Relaxed structures: HfZr2

Films of HfZr2 with (10-10) faces were cut to different thicknesses. Each has the bulk's composition, and bare surfaces. The in-plane lattice was held at the bulk's, and all atoms relaxed.

HfZr2 (P6/mmm), relaxed in r2SCAN+D3(BJ)-ATM:
{"group": "P6/mmm", "cell": {"a": 4.989, "c": 3.116}, "sites": [["Hf", "1a", 0, 0, 0], ["Zr", "2d", "1/3", "2/3", 0.5]]}

The (10-10) surface of HfZr2 (P6/mmm), 4.3 Å film, relaxed in r2SCAN:
3
Lattice="5.0085 0 0 0 3.127 0 0 0 15.856" pbc="T T F"
Zr 0 1.564 6.511
Hf 2.504 0 7.928
Zr 0 1.564 9.345

The (10-10) surface of HfZr2 (P6/mmm), 4.3 Å film, relaxed in PBEsol:
3
Lattice="4.9467 0 0 0 3.09 0 0 0 15.856" pbc="T T F"
Zr 0 1.545 6.533
Hf 2.473 0 7.928
Zr 0 1.545 9.323

The (10-10) surface of HfZr2 (P6/mmm), 4.3 Å film, relaxed in r2SCAN+D3(BJ)-ATM:
3
Lattice="4.9887 0 0 0 3.1162 0 0 0 15.856" pbc="T T F"
Zr 0 1.558 6.51
Hf 2.494 0 7.928
Zr 0 1.558 9.346

The (10-10) surface of HfZr2 (P6/mmm), 8.6 Å film, relaxed in r2SCAN+D3(BJ)-ATM:
6
Lattice="4.9887 0 0 0 3.1162 0 0 0 20.1399" pbc="T T F"
Zr 0 1.558 6.513
Hf 2.494 0 7.913
Zr 0 1.558 9.334
Zr 2.494 1.558 10.806
Hf 0 0 12.227
Zr 2.494 1.558 13.627

The (10-10) surface of HfZr2 (P6/mmm), 12.9 Å film, relaxed in r2SCAN:
9
Lattice="5.0085 0 0 0 3.127 0 0 0 24.4239" pbc="T T F"
Zr 0 1.564 6.478
Hf 2.504 0 7.885
Zr 0 1.564 9.315
Zr 2.504 1.564 10.792
Hf 0 0 12.212
Zr 2.504 1.564 13.632
Zr 0 1.564 15.109
Hf 2.504 0 16.539
Zr 0 1.564 17.946

The (10-10) surface of HfZr2 (P6/mmm), 12.9 Å film, relaxed in PBEsol:
9
Lattice="4.9467 0 0 0 3.09 0 0 0 24.4239" pbc="T T F"
Zr 0 1.545 6.558
Hf 2.473 0 7.932
Zr 0 1.545 9.355
Zr 2.473 1.545 10.8
Hf 0 0 12.212
Zr 2.473 1.545 13.624
Zr 0 1.545 15.069
Hf 2.473 0 16.492
Zr 0 1.545 17.866

The (10-10) surface of HfZr2 (P6/mmm), 12.9 Å film, relaxed in r2SCAN+D3(BJ)-ATM:
9
Lattice="4.9887 0 0 0 3.1162 0 0 0 24.4239" pbc="T T F"
Zr 0 1.558 6.489
Hf 2.494 0 7.893
Zr 0 1.558 9.325
Zr 2.494 1.558 10.795
Hf 0 0 12.212
Zr 2.494 1.558 13.629
Zr 0 1.558 15.099
Hf 2.494 0 16.531
Zr 0 1.558 17.934

The (10-10) surface of HfZr2 (P6/mmm), 17.1 Å film, relaxed in r2SCAN:
12
Lattice="5.0085 0 0 0 3.127 0 0 0 28.7078" pbc="T T F"
Zr 0 1.564 6.449
Hf 2.504 0 7.847
Zr 0 1.564 9.292
Zr 2.504 1.564 10.756
Hf 0 0 12.187
Zr 2.504 1.564 13.625
Zr 0 1.564 15.083
Hf 2.504 0 16.521
Zr 0 1.564 17.952
Zr 2.504 1.564 19.416
Hf 0 0 20.861
Zr 2.504 1.564 22.259

The (10-10) surface of HfZr2 (P6/mmm), 17.1 Å film, relaxed in PBEsol:
12
Lattice="4.9467 0 0 0 3.09 0 0 0 28.7078" pbc="T T F"
Zr 0 1.545 6.554
Hf 2.473 0 7.92
Zr 0 1.545 9.356
Zr 2.473 1.545 10.791
Hf 0 0 12.215
Zr 2.473 1.545 13.636
Zr 0 1.545 15.072
Hf 2.473 0 16.493
Zr 0 1.545 17.916
Zr 2.473 1.545 19.352
Hf 0 0 20.788
Zr 2.473 1.545 22.154

The (10-10) surface of HfZr2 (P6/mmm), 17.1 Å film, relaxed in r2SCAN+D3(BJ)-ATM:
12
Lattice="4.9887 0 0 0 3.1162 0 0 0 28.7078" pbc="T T F"
Zr 0 1.558 6.468
Hf 2.494 0 7.864
Zr 0 1.558 9.309
Zr 2.494 1.558 10.768
Hf 0 0 12.195
Zr 2.494 1.558 13.628
Zr 0 1.558 15.079
Hf 2.494 0 16.513
Zr 0 1.558 17.94
Zr 2.494 1.558 19.399
Hf 0 0 20.844
Zr 2.494 1.558 22.24
